Relaxed structures: I4/mmm Ca4P2O(101) on Pm-3m BaSnO3(100)

3 cells of Ca4P2O(101) on 6 of BaSnO3(100), with [1-1-1] along [010]; the film is strained by +1.6% and −4.7% in the plane and +0.7% along its normal. The learned potential PET-MAD placed the film on the substrate, for up to three pairs of terminations. DFT then relaxed up to 6 Å on each side of the interface, with the rest of the substrate held and the rest of the film rigid, and the same atoms of each slab alone.

The interface (Ba30Ca60O105P30Sn30), relaxed in r2SCAN+rVV10:
255
Lattice="-8.2465 0 0 -4.1233 -12.3698 0 0 0 56" pbc="T T F"
O -8.248 -10.311 7.44
O -4.124 -10.311 7.44
O -10.306 -8.248 7.44
O -6.182 -8.248 7.44
O -8.248 -6.188 7.44
O -4.124 -6.188 7.44
O -6.182 -4.125 7.44
O -2.059 -4.125 7.44
O -8.248 -2.064 7.44
O -4.124 -2.064 7.44
O -6.182 -0.002 7.44
O -2.059 -0.002 7.44
Sn -10.31 -10.309 7.458
Sn -6.187 -10.309 7.458
Sn -6.187 -6.186 7.458
Sn -2.063 -6.186 7.458
Sn -6.187 -2.063 7.458
Sn -2.063 -2.063 7.458
Ba -8.248 -8.25 9.431
Ba -4.125 -8.25 9.431
Ba -8.248 -4.127 9.431
Ba -4.125 -4.127 9.431
Ba -4.125 -0.003 9.431
Ba -0.002 -0.003 9.431
O -10.308 -10.309 9.485
O -6.185 -10.309 9.485
O -6.185 -6.186 9.485
O -2.062 -6.186 9.485
O -6.185 -2.063 9.485
O -2.062 -2.063 9.485
Sn -10.307 -10.31 11.546
O -8.246 -10.309 11.541
Sn -6.184 -10.31 11.546
O -4.122 -10.309 11.541
O -10.306 -8.248 11.541
O -6.183 -8.248 11.541
Sn -10.307 -6.187 11.546
O -8.246 -6.185 11.541
Sn -6.184 -6.187 11.546
O -4.122 -6.185 11.541
O -6.183 -4.125 11.541
O -2.059 -4.125 11.541
O -8.246 -2.062 11.541
Sn -6.184 -2.063 11.546
O -4.122 -2.062 11.541
Sn -2.061 -2.063 11.546
O -6.183 -0.002 11.541
O -2.059 -0.002 11.541
O -10.308 -10.308 13.601
O -6.185 -10.308 13.601
Ba -8.246 -8.246 13.601
Ba -4.123 -8.246 13.601
O -6.185 -6.185 13.601
O -2.062 -6.185 13.601
Ba -8.246 -4.123 13.601
Ba -4.123 -4.123 13.601
O -6.185 -2.062 13.601
O -2.062 -2.062 13.601
Ba -4.123 0 13.601
Ba 0 0 13.601
Sn -10.308 -10.308 15.663
O -8.246 -10.308 15.663
Sn -6.185 -10.308 15.663
O -4.123 -10.308 15.663
O -10.308 -8.246 15.663
O -6.185 -8.246 15.663
O -8.246 -6.185 15.663
Sn -6.185 -6.185 15.663
O -4.123 -6.185 15.663
Sn -2.062 -6.185 15.663
O -6.185 -4.123 15.663
O -2.062 -4.123 15.663
O -8.246 -2.062 15.663
Sn -6.185 -2.062 15.663
O -4.123 -2.062 15.663
Sn -2.062 -2.062 15.663
O -6.185 0 15.663
O -2.062 0 15.663
O -10.308 -10.308 17.724
O -6.185 -10.308 17.724
Ba -8.246 -8.246 17.724
Ba -4.123 -8.246 17.724
O -6.185 -6.185 17.724
O -2.062 -6.185 17.724
Ba -8.246 -4.123 17.724
Ba -4.123 -4.123 17.724
O -6.185 -2.062 17.724
O -2.062 -2.062 17.724
Ba -4.123 0 17.724
Ba 0 0 17.724
Sn -10.308 -10.308 19.786
O -8.246 -10.308 19.786
Sn -6.185 -10.308 19.786
O -4.123 -10.308 19.786
O -10.308 -8.246 19.786
O -6.185 -8.246 19.786
O -8.246 -6.185 19.786
Sn -6.185 -6.185 19.786
O -4.123 -6.185 19.786
Sn -2.062 -6.185 19.786
O -6.185 -4.123 19.786
O -2.062 -4.123 19.786
O -8.246 -2.062 19.786
Sn -6.185 -2.062 19.786
O -4.123 -2.062 19.786
Sn -2.062 -2.062 19.786
O -6.185 0 19.786
O -2.062 0 19.786
Ba -8.234 -12.363 21.817
Ba -4.142 -12.366 21.804
O -10.3 -10.277 21.841
Ba -8.248 -8.248 21.821
Ba -4.131 -8.246 21.804
Ba -8.248 -4.128 21.817
Ba -4.103 -4.127 21.81
O -6.171 -2.068 21.834
O -6.236 -10.323 21.869
O -10.267 -6.174 21.858
O -6.208 -6.201 21.85
O -2.046 -2.058 21.855
O -10.329 -12.342 23.817
O -4.173 -10.31 23.83
O -4.108 -6.181 23.836
Sn -10.361 -10.297 23.898
O -10.324 -8.242 23.892
O -6.205 -8.243 23.914
Sn -10.303 -6.182 23.932
Sn -6.157 -6.182 23.916
O -6.175 -4.131 23.861
O -2.042 -4.136 23.936
O -8.243 -2.071 23.885
Sn -6.156 -2.051 23.857
O -4.071 -2.086 23.879
Sn -2.038 -2.087 23.948
O -8.277 -10.332 23.968
Sn -6.209 -10.317 23.96
O -8.229 -6.197 23.991
O -2.046 -0.014 23.973
Ba -8.332 -12.329 25.83
Ba -8.272 -8.277 25.84
Ba -4.209 -8.228 25.764
Ba -4.137 -4.044 25.836
O -6.116 -1.994 25.835
Ba -8.23 -0.116 25.756
O -10.557 -10.307 25.947
Ba -8.046 -4.193 25.857
O -2.152 -6.221 25.996
O -5.998 -6.109 26.004
O -6.17 -10.241 26.061
O -1.962 -2.119 26.085
Ca -11.324 -10.544 28.099
Ca -2.16 -6.461 28.21
Ca -1.05 -2.349 28.276
Ca -5.738 -5.96 28.515
Ca -6.591 -10.06 28.594
P -9.036 -11.555 28.831
P -8.001 -7.46 28.845
P -6.716 -3.296 28.78
Ca -4.279 -1.869 28.913
P -3.988 -8.285 29.439
P -5.112 -12.31 29.549
P -2.668 -4.181 29.671
Ca -9.443 -9.189 30.648
Ca -8.206 -5.052 30.674
Ca -6.793 -0.841 30.669
Ca -7.618 -11.987 31.136
Ca -6.41 -7.834 31.119
O -7.073 -9.889 31.212
O -5.817 -5.761 31.178
Ca -5.174 -3.719 31.151
O -4.416 -1.637 31.176
Ca -4.773 -10.486 31.931
Ca -3.46 -6.39 31.877
Ca -2.1 -2.377 32.052
P -10.345 -11.178 32.845
P -9.008 -7.064 32.845
P -7.625 -2.942 32.86
Ca -7.75 -9.717 33.36
Ca -6.376 -5.594 33.36
Ca -5.002 -1.471 33.36
P -6.547 -12.334 33.947
P -5.173 -8.211 33.947
P -3.798 -4.088 33.947
Ca -10.761 -8.856 34.771
Ca -9.387 -4.733 34.771
Ca -8.013 -0.61 34.771
Ca -9.057 -11.609 35.521
O -8.369 -9.547 35.523
Ca -7.683 -7.486 35.521
O -6.995 -5.424 35.523
Ca -6.308 -3.362 35.521
O -5.62 -1.301 35.523
Ca -5.979 -10.233 36.274
Ca -4.604 -6.109 36.274
Ca -3.23 -1.986 36.274
P -11.565 -10.883 37.099
P -10.191 -6.76 37.099
P -8.816 -2.637 37.099
Ca -8.989 -9.38 37.684
Ca -7.614 -5.256 37.684
Ca -6.24 -1.133 37.684
P -7.786 -11.997 38.27
P -6.411 -7.873 38.27
P -5.037 -3.75 38.27
Ca -3.753 -8.518 39.094
Ca -2.379 -4.395 39.094
Ca -1.004 -0.272 39.094
Ca -10.296 -11.271 39.844
O -9.607 -9.21 39.846
Ca -8.921 -7.148 39.844
O -8.233 -5.086 39.846
Ca -7.547 -3.025 39.844
O -6.859 -0.963 39.846
Ca -7.217 -9.895 40.597
Ca -5.843 -5.772 40.597
Ca -4.468 -1.649 40.597
P -4.557 -10.545 41.422
P -3.183 -6.422 41.422
P -1.808 -2.299 41.422
Ca -10.227 -9.042 42.007
Ca -8.853 -4.919 42.007
Ca -7.478 -0.795 42.007
P -9.024 -11.659 42.594
P -7.65 -7.536 42.594
P -6.275 -3.412 42.594
Ca -6.366 -12.304 43.418
Ca -4.992 -8.181 43.418
Ca -3.617 -4.057 43.418
Ca -11.557 -10.924 44.158
O -10.898 -8.855 44.154
Ca -10.182 -6.8 44.158
O -9.524 -4.731 44.154
Ca -8.808 -2.677 44.158
O -8.149 -0.608 44.154
Ca -8.472 -9.524 44.841
Ca -7.097 -5.401 44.841
Ca -5.723 -1.278 44.841
P -5.782 -10.202 45.702
P -4.408 -6.079 45.702
P -3.034 -1.955 45.702
Ca -3.083 -8.74 46.401
Ca -1.709 -4.616 46.401
Ca -0.335 -0.493 46.401
P -10.253 -11.371 46.793
P -8.879 -7.248 46.793
P -7.504 -3.125 46.793
Ca -7.486 -11.943 47.31
Ca -6.111 -7.82 47.31
Ca -4.737 -3.696 47.31
O -4.234 -8.401 48.427
O -2.859 -4.277 48.427
O -1.485 -0.154 48.427
Ca -4.297 -10.66 48.562
Ca -2.922 -6.536 48.562
Ca -1.548 -2.413 48.562
